Relaxed structures: amorphous Si63Ba27Zr10 oxynitride with 22% N

A learned potential made each cell by melting and quenching, and DFT then relaxed it at 0 K.

A cell of the glass, with its volume free (Ba11N14O48Si25Zr4), relaxed in r2SCAN+rVV10:
102
Lattice="11.5462 0 0 0 11.5462 0 0 0 11.5462" pbc="T T T"
O 11.538 7.66 0.149
Si 0.925 3.665 0.24
Si 10.818 6.102 0.204
Si 1.567 6.968 0.232
O 10.898 3.197 0.42
O 7.904 4.528 0.426
O 5.309 0.106 0.511
N 0.819 5.402 0.521
Zr 8.889 2.765 0.602
Si 5.646 1.725 0.833
N 7.202 7.21 0.879
Ba 9.318 9.024 1.147
Si 5.948 10.19 1.059
Ba 2.758 10.948 1.228
O 9.425 0.582 1.326
O 1.972 2.976 1.332
Si 8.054 5.867 1.315
Si 11.098 0.448 1.434
O 9.693 6.21 1.412
N 7.17 1.769 1.562
O 2.291 7.534 1.574
O 4.4 2.309 1.716
O 4.776 9.391 1.795
N 7.308 10.453 1.997
O 11.494 10.56 2.135
Si 7.929 0.418 2.177
O 11.49 1.54 2.576
Si 3.056 2.776 2.589
O 7.602 5.478 2.862
O 9.105 3.26 3.133
Ba 5.58 7.426 3.164
Si 1.982 7.757 3.184
O 2.752 1.281 3.363
N 3.264 4.109 3.49
O 0.354 7.86 3.483
O 2.301 9.362 3.47
O 8.536 0.563 3.743
Si 7.957 4.199 3.845
O 9.621 9.458 3.946
Zr 0.37 9.9 4.072
Zr 10.402 1.967 4.17
N 2.939 6.847 4.193
O 6.669 3.438 4.398
Si 2.767 5.206 4.625
Si 9.117 10.822 4.645
Si 2.275 1.094 4.933
O 10.528 0.035 4.996
O 1.093 2.236 5.023
O 1.181 4.935 5.197
O 8.602 4.97 5.155
Ba 10.178 7.093 5.294
N 1.679 11.142 5.408
O 6.324 8.588 5.622
N 10.585 3.318 5.698
O 3.518 1.498 5.913
O 8.081 10.592 5.85
Si 0.695 3.558 5.977
Ba 3.722 8.727 6.025
O 3.589 5.057 6.064
O 0.164 9.203 6.08
Zr 6.432 3.31 6.452
Si 9.334 4.161 6.472
Si 7.371 9.304 6.568
Si 0.882 10.519 6.799
N 8.248 3.14 7.239
O 9.929 5.391 7.344
O 8.594 8.379 7.303
Si 4.027 1.22 7.429
O 5.535 1.766 7.488
N 5.88 4.924 7.472
Si 4.268 5.274 7.523
N 1.113 3.493 7.567
O 1.999 9.738 7.829
O 4.126 11.185 7.84
O 0.01 11.369 7.821
O 3.754 6.777 8.039
O 6.91 9.825 8.087
O 3.03 1.815 8.538
Ba 0.605 5.921 8.607
O 3.473 4.367 8.676
Si 2.253 3.243 8.761
Si 8.145 8.944 8.847
Si 3.211 10.271 8.867
Ba 10.862 1.952 9.056
O 4.152 8.981 9.072
Ba 7.859 5.017 9.274
Ba 6.822 0.617 9.503
Si 3.858 7.444 9.61
O 7.569 7.705 9.719
O 9.127 9.846 9.707
Ba 0.177 9.874 9.971
N 1.533 3.429 10.247
O 2.603 10.84 10.196
O 8.649 2.24 10.35
O 10.18 5.778 10.337
N 2.34 7.254 10.343
N 5.132 6.849 10.523
O 5.63 2.482 10.963
Si 6.449 7.75 11
O 6.337 9.414 11.183
Ba 4.116 4.471 11.341
O 0.13 0.41 11.503

A cell of the glass, with its volume free (Ba11N14O50Si26Zr4), relaxed in r2SCAN+rVV10:
105
Lattice="11.778 0 0 0 11.778 0 0 0 11.778" pbc="T T T"
O 9.271 10.791 0.067
O 4.788 11.043 0.188
N 7.051 9.059 0.321
Ba 3.201 2.75 0.427
O 0.577 2.731 0.52
O 0.492 5.92 0.885
Si 8.003 10.302 0.928
Si 5.65 0.481 0.961
O 5.788 5.036 1.242
O 3.051 5.541 1.16
O 1.9 8.05 1.214
O 10.926 0.559 1.327
O 7.04 11.516 1.444
Ba 2.235 10.761 1.651
Si 0.031 1.882 1.77
Si 1.684 6.533 1.775
Si 4.472 5.615 1.998
N 4.615 1.016 2.152
O 10.576 7.814 2.315
Zr 6.326 8.356 2.308
O 8.534 9.577 2.32
O 7.884 7.07 2.43
N 4.724 7.222 2.503
O 10.855 2.928 2.639
O 1.239 1.31 2.685
Si 9.121 8.096 2.813
O 4.302 4.821 3.409
N 1.804 6.34 3.471
Si 4.778 0.535 3.73
O 4.186 10.716 3.808
Ba 1.827 3.519 4.012
O 1.572 10.162 4.059
N 9.279 1.309 4.186
Si 10.085 2.79 4.151
Ba 7.001 4.964 4.151
O 6.536 8.815 4.232
Zr 3.556 6.781 4.29
O 9.256 4.148 4.444
N 6.271 0.812 4.533
O 9.064 8.188 4.46
O 3.653 1.267 4.787
Si 3.007 10.051 4.771
Si 8.024 0.503 4.874
Ba 11.765 7.852 4.868
Ba 11.665 0.185 5.042
O 8.272 10.661 4.958
Si 7.864 9.117 5.12
O 11.344 2.816 5.233
O 3.302 8.54 5.151
Si 6.142 1.481 6.118
O 6.073 3.112 6.089
O 3.954 6.061 6.137
O 10.809 9.791 6.198
O 3.013 10.872 6.196
Si 3.395 0.694 6.318
O 2.666 3.741 6.404
N 7.713 0.991 6.552
O 7.691 8.575 6.642
O 7.342 5.241 6.743
O 2.048 1.226 7.016
Ba 9.879 4.472 7.044
N 4.887 0.845 7.122
Si 3.464 4.95 7.139
O 11.279 6.692 7.195
Si 6.508 4.064 7.39
Si 10.303 10.17 7.657
O 6.017 10.21 7.806
O 11.118 11.667 7.824
O 4.926 4.367 7.914
Si 7.436 9.435 7.999
Si 8.133 0.448 8.092
N 8.7 10.596 8.058
Zr 1.786 2.913 8.189
Si 5.489 11.652 8.416
O 7.229 3.33 8.614
N 2.686 4.978 8.645
Si 11.485 7.401 8.631
Ba 1.606 10.417 8.643
O 11.631 2.436 8.689
O 10.77 8.99 8.697
O 9.263 1.445 8.789
Si 10.866 1.026 9.037
O 1.218 7.901 9.01
N 6.816 0.575 9.177
O 7.386 8.497 9.33
Si 3.961 4.017 9.388
O 4.229 11.215 9.365
N 3.19 2.511 9.518
O 10.846 6.568 9.878
N 11.247 0.218 10.423
Zr 7.451 2.249 10.414
O 5.006 8.851 10.398
Ba 2.96 6.993 10.565
N 4.763 4.576 10.682
Si 6.544 8.281 10.707
Si 4.192 10.252 10.69
O 2.66 9.885 10.92
O 6.409 6.695 11.032
O 7.509 4.204 11.213
Si 6.164 5.095 11.39
O 9.093 1.681 11.474
Si 10.157 0.424 11.658
O 5.983 1.658 11.672
Ba 11.328 8.386 11.678
Ba 10.518 4.486 11.762

A cell of the glass, with its volume free (Ba11N14O50Si26Zr4), relaxed in r2SCAN+rVV10:
105
Lattice="11.4465 0 0 0 11.4465 0 0 0 11.4465" pbc="T T T"
O 9.846 5.734 0.239
Ba 10.453 0.036 0.44
Si 4.559 3.033 0.586
O 0.305 7.905 0.583
O 4.715 9.735 0.656
O 4.576 4.685 0.756
O 6.125 2.535 0.911
O 2.096 5.875 0.875
O 1.949 10.547 0.961
O 11.177 3.111 1.333
O 4.541 7.057 1.279
Si 8.35 8.373 1.328
O 8.726 2.26 1.426
O 6.759 8.309 1.404
Si 1.149 6.938 1.606
Si 5.211 8.531 1.608
O 8.628 10.011 1.61
O 3.528 2.463 1.669
Si 9.89 6.043 1.866
Si 5.006 5.657 2.029
Si 7.185 2.134 2.084
O 6.939 0.517 2.227
Si 9.909 3.061 2.281
O 0.021 5.945 2.297
Si 1.306 9.79 2.262
N 9.148 7.393 2.396
N 6.542 5.602 2.523
O 11.247 10.146 2.51
O 9.209 4.605 2.634
N 1.854 8.138 2.642
Ba 4.306 0.439 2.935
Si 7.964 10.845 2.854
Ba 1.691 3.687 3.02
N 4.686 8.879 3.166
O 3.879 5.489 3.272
Si 7.449 4.607 3.412
N 7.172 2.963 3.498
O 2.326 10.33 3.497
O 9.094 0.218 3.647
O 10.38 2.42 3.712
Si 3.085 8.8 3.693
O 7.216 9.836 3.786
Ba 10.198 8.538 4.543
Si 9.917 1.138 4.733
Si 4.075 5.585 4.896
O 0.011 6.214 4.908
O 2.874 1.745 4.965
O 7.609 5.122 5.008
Zr 5.81 9.054 4.989
O 5.305 6.622 5.263
O 3.332 8.78 5.28
O 11.101 0.268 5.36
O 5.576 11.179 5.385
O 4.362 4.156 5.528
O 2.69 6.197 5.53
N 7.564 7.953 5.583
Si 6.896 6.409 5.764
O 9.066 1.787 5.929
Si 1.126 5.757 5.903
O 1.302 4.115 5.97
Ba 6.575 2.404 6.062
Ba 1.909 10.913 6.075
Zr 2.885 2.907 6.481
Ba 10.098 3.965 6.913
O 5.362 9.32 7.041
Si 5.434 10.934 7.011
O 9.592 7.133 7.125
O 0.237 8.843 7.237
Si 8.069 7.901 7.278
O 0.675 6.243 7.431
O 4.106 0.245 7.487
N 6.982 6.463 7.472
O 6.737 0.09 7.823
Si 11.038 7.494 7.831
Ba 3.314 7.759 7.77
O 1.937 1.784 7.891
O 4.472 2.894 7.924
O 7.775 3.905 7.877
Ba 10.526 0.023 8.131
N 8.225 9.239 8.202
Si 7.234 5.247 8.602
Si 7.45 10.476 9.002
O 10.337 2.602 9.132
Zr 3.369 1.145 9.217
Si 4.482 3.94 9.232
N 3.301 5.107 9.232
O 5.986 4.642 9.483
N 10.752 7.352 9.544
O 8.372 5.847 9.631
O 8.521 11.431 9.786
O 1.925 7.549 10.034
N 4.642 7.926 10.046
O 6.144 10.26 9.961
N 3.418 10.583 9.978
Ba 8.005 2.48 10.053
N 0.51 9.931 10.202
Ba 0.812 3.632 10.331
N 4.266 2.677 10.417
Si 0.528 8.26 10.42
Si 4.738 9.545 10.424
O 1.651 0.922 10.479
Si 9.408 6.791 10.467
Si 1.896 10.74 10.741
Zr 3.514 6.457 10.774
O 8.755 8.085 11.21

A cell of the glass, with its volume free (Ba11N14O48Si25Zr4), relaxed in r2SCAN+rVV10:
102
Lattice="11.5933 0 0 0 11.5933 0 0 0 11.5933" pbc="T T T"
Si 10.398 8.371 0.002
O 7.816 2.427 0.07
O 5.596 10.852 0.136
Si 8.88 3.76 0.216
O 3.104 1.558 0.289
N 10.474 3.473 0.426
Si 0.278 6.511 0.612
N 9.151 9.164 0.731
Si 4.592 9.564 0.651
O 0.249 8.178 0.891
Ba 3.157 4.388 1.069
Ba 7.127 6.867 1.142
O 5.467 2.556 1.444
N 3.404 10.446 1.387
Si 7.055 2.791 1.527
Zr 4.621 0.627 1.619
N 7.982 4.291 1.664
O 5.392 8.636 1.663
Si 11.281 3.919 1.787
O 0.031 5.582 1.943
O 1.072 3.227 2.193
O 5.064 5.656 2.255
Si 8.945 9.698 2.299
O 8.694 11.333 2.28
O 1.094 10.443 2.747
N 7.8 2.156 2.944
Si 2.754 10.507 2.928
N 6.03 11.564 3.007
O 3.111 0.52 3.202
Si 8.625 3.673 3.175
O 10.286 3.667 3.18
O 7.728 9.022 3.152
O 10.294 9.409 3.223
Si 7.64 0.487 3.406
Si 4.708 6.137 3.749
Zr 5.642 9.404 3.685
Ba 0.277 1.35 3.788
Si 0.181 9.587 3.844
N 3.436 9.293 3.854
N 3.081 6.406 4.107
O 5.648 7.418 4.25
N 8.115 4.511 4.525
Si 2.621 7.949 4.575
N 0.924 8.284 4.562
Ba 0.502 5.469 4.717
O 5.236 4.879 4.785
O 8.25 0.208 4.874
Ba 4.173 2.16 4.979
O 0.073 10.632 5.128
O 1.598 2.864 5.24
Si 6.643 4.345 5.418
O 9.747 6.539 5.606
O 5.463 10.096 5.613
Ba 9.012 9.101 5.684
Si 8.806 5.32 5.915
O 6.411 2.877 5.958
O 2.701 8.085 6.304
O 2.893 10.922 6.271
Zr 1.337 9.613 6.492
O 7.241 5.431 6.551
Si 4.442 10.729 6.695
O 9.53 4.141 6.816
Si 1.486 2.957 6.852
Ba 5.173 7.183 7.043
O 4.941 0.691 7.078
Ba 8.235 1.543 7.119
O 3.088 3.059 7.317
O 0.922 1.519 7.446
N 0.644 4.306 7.378
O 7.514 8.157 7.367
O 10.947 9.089 7.392
Si 10.7 4 8.022
O 4.618 9.865 8.058
O 3.922 5.356 8.468
Si 5.061 1.246 8.629
Si 3.845 3.788 8.575
O 1.358 9.634 8.638
O 5.22 2.869 8.686
Si 11.546 1.343 8.808
N 10.366 2.535 8.763
Ba 1.529 6.468 8.833
Si 11.287 9.859 8.777
Si 7.621 8.245 8.94
O 10.488 5.373 8.96
N 10.815 11.432 9.003
O 6.311 0.445 9.244
O 3.677 0.853 9.429
O 7.769 9.807 9.436
O 8.67 7.207 9.567
O 6.159 7.968 9.639
Zr 5.664 9.997 9.735
O 2.985 3.379 9.949
O 1.152 1.392 10.054
Si 9.513 5.95 10.099
O 10.892 9.06 10.183
Si 2.69 1.811 10.357
O 8.452 4.825 10.627
O 4.064 9.07 10.801
Ba 8.811 0.055 10.912
Ba 1.621 10.396 11.145
O 1.564 6.057 11.389
N 10.363 6.654 11.37

A cell of the glass, with its volume free (Ba11N14O50Si26Zr4), relaxed in r2SCAN+rVV10:
105
Lattice="11.8046 0 0 0 11.8046 0 0 0 11.8046" pbc="T T T"
O 3.108 6.652 0.015
Si 0.294 4.191 0.067
O 10.633 3.592 0.33
N 4.396 11.63 0.43
N 6.628 6.58 0.58
Zr 1.082 6.944 0.641
O 8.709 8.094 0.853
O 4.541 8.924 0.92
O 6.131 3.073 0.978
O 8.911 5.352 0.956
Si 10.102 8.84 1.188
O 6.902 0.625 1.378
Ba 2.896 2.578 1.381
O 0.879 4.999 1.373
Zr 4.771 6.57 1.441
Si 9.608 3.992 1.54
Si 8.111 6.682 1.462
O 11.215 7.703 1.502
O 8.638 2.671 1.56
Si 5.404 0.045 1.724
Si 7.168 2.165 1.827
O 2.08 7.682 2.273
O 9.979 9.86 2.455
O 4.835 5.008 2.624
Si 4.696 9.269 2.553
O 5.752 10.509 2.648
O 4.689 1.089 2.816
O 10.226 4.17 2.969
O 8.311 6.825 3.065
N 5.247 7.795 3.104
O 3.289 9.813 3.195
O 0.686 9.864 3.243
Si 1.956 8.861 3.382
O 6.877 2.131 3.463
Si 10.961 9.602 3.778
Ba 11.531 6 4.01
Si 5.414 1.758 4.15
Si 5.485 4.713 4.106
N 2.106 2.149 4.245
O 11.051 1.497 4.311
N 7.092 4.825 4.336
O 2.562 4.958 4.314
O 10.57 8.267 4.488
Si 7.976 6.244 4.647
N 4.684 3.231 4.653
Ba 7.902 9.975 4.73
Si 2.939 3.468 4.847
Si 5.55 7.53 4.79
O 10.518 10.779 4.823
O 1.842 8.206 4.853
Ba 8.998 3.154 5.012
Si 0.662 1.984 5.085
O 4.865 5.973 5.056
O 5.524 0.585 5.274
N 7.105 7.552 5.364
O 9.266 5.778 5.544
Si 10.838 0.378 5.561
Zr 2.926 6.641 5.602
O 4.448 8.431 5.557
O 0.187 3.472 5.728
Ba 2.839 11.183 6.16
N 0.525 0.716 6.289
O 9.452 0.684 6.35
O 1.059 5.841 6.394
O 2.662 3.677 6.526
Si 6.17 0.397 6.881
Si 1.1 4.263 6.861
O 6.757 10.684 6.98
N 7.121 1.726 7.194
O 3.46 6.769 7.41
Si 8.703 1.465 7.728
O 4.789 0.464 7.776
Ba 5.052 3.65 7.844
O 9.458 2.904 7.854
Ba 5.165 8.495 8.066
Ba 9.557 5.389 8.259
O 2.493 9.658 8.317
N 0.532 4.04 8.4
Ba 1.22 7.354 8.488
O 9.069 0.452 8.941
Ba 11.707 1.399 9.127
O 10.496 8.685 9.184
N 2.881 5.056 9.473
N 2.587 0.364 9.564
Ba 8.241 9.97 9.556
Si 2.135 10.561 9.634
O 7.643 6.975 9.652
Si 1.439 4.289 9.786
Zr 4.517 0.54 9.867
O 0.482 10.53 9.91
O 5.105 6.546 10.145
N 5.064 2.423 10.265
O 5.311 10.192 10.258
Si 11.372 9.256 10.387
O 6.775 4.565 10.513
O 0.385 5.475 10.748
Si 3.78 5.688 10.654
Si 6.681 6.236 10.681
O 0.633 8.16 10.929
O 2.811 9.752 10.94
N 1.294 3.13 11.051
Si 5.697 3.551 11.271
Si 4.28 10.083 11.546
O 10.425 9.732 11.65
O 4.49 4.64 11.758

A cell of the glass, with its volume free (Ba11N14O50Si26Zr4), relaxed in r2SCAN+rVV10:
105
Lattice="11.5537 0 0 0 11.5537 0 0 0 11.5537" pbc="T T T"
O 3.904 4.202 0.084
O 1.139 4.515 0.279
O 10.879 7.088 0.315
Ba 8.124 6.453 0.359
O 2.919 6.824 0.356
O 10.148 1.327 0.463
N 2.565 2.047 0.519
Zr 10.716 3.332 0.529
Si 2.513 3.756 0.686
Si 3.075 8.426 0.738
O 5.585 6.749 0.767
N 8.924 3.872 1.043
Si 0.123 9.702 1.144
N 1.479 8.692 1.16
Ba 8.018 11.046 1.203
N 0.752 11.362 1.304
Zr 1.022 6.514 1.421
O 3.775 11.362 1.414
O 6.895 8.809 1.766
Si 3.429 1.344 1.881
Si 5.626 7.857 1.94
O 4.116 8.532 2.053
O 0.188 2.309 2.3
O 4.792 2.023 2.447
O 2.455 4.003 2.359
O 11.235 5.074 2.351
O 10.8 9.381 2.515
Si 8.328 3.759 2.603
Si 0.738 0.731 2.655
O 7.436 5.144 2.818
O 7.371 2.499 2.951
O 6.479 0.053 3.122
N 2.27 1.421 3.233
Si 1.489 2.999 3.167
O 1.567 6.839 3.348
Si 6.085 1.567 3.41
O 5.818 7.132 3.419
O 9.505 3.783 3.812
Si 10.904 4.639 3.875
O 0.146 11.502 3.947
Si 6.811 6.005 4.022
Ba 2.86 9.927 3.993
Si 10.891 9.957 4.064
O 0.63 3.625 4.391
O 9.444 10.422 4.515
Ba 7.08 9.536 4.675
O 8.005 6.725 4.867
O 5.72 1.875 4.975
O 10.948 5.796 5.004
N 0.345 9.01 5.026
O 5.981 5.117 5.086
Zr 0.896 7.162 5.207
O 4.728 9.987 5.543
Ba 9.548 0.897 6.121
O 7.235 0.024 6.219
O 3.89 6.348 6.364
Si 6.156 1.23 6.465
Si 5.413 5.731 6.475
Si 8.202 6.496 6.513
Ba 2.436 1.773 6.624
O 2.186 4.287 6.759
O 8.72 5.062 6.937
O 9.223 7.678 6.943
O 2.657 10.637 7.015
Si 4.295 10.596 6.99
N 6.537 6.874 7.108
N 4.822 0.637 7.327
O 1.281 7.034 7.297
O 4.897 4.446 7.41
Si 3.342 5.128 7.435
O 6.936 2.256 7.47
O 0.001 1.994 7.693
Ba 11.318 4.718 7.68
O 9.62 10.16 7.769
Si 9.179 8.69 8.25
N 5 9.457 8.191
Si 6.238 8.111 8.328
Ba 0.586 10.106 8.405
Si 1.958 6.896 8.789
Ba 7.414 11.275 8.914
N 3.126 5.722 8.992
N 7.668 8.622 8.977
O 9.483 1.223 9.075
Ba 8.204 3.803 9.074
Si 10.972 1.812 9.204
O 2.569 8.378 9.169
O 2.547 2.417 9.299
O 10.397 8.201 9.274
Ba 5.031 2.422 9.5
O 5.193 7.514 9.538
Si 4.114 8.811 9.496
O 0.722 6.549 9.776
O 9.704 5.784 9.921
O 10.819 3.255 10.004
N 0.529 0.872 10.213
Si 10.766 6.931 10.238
O 6.225 4.863 10.254
O 3.212 0.136 10.379
Si 2.163 1.4 10.466
Zr 4.638 5.806 10.736
O 5.767 0.026 11.113
N 3.997 9.343 11.125
N 10.644 10.138 11.405
Si 4.302 11.01 11.421
Si 11.199 0.165 11.534
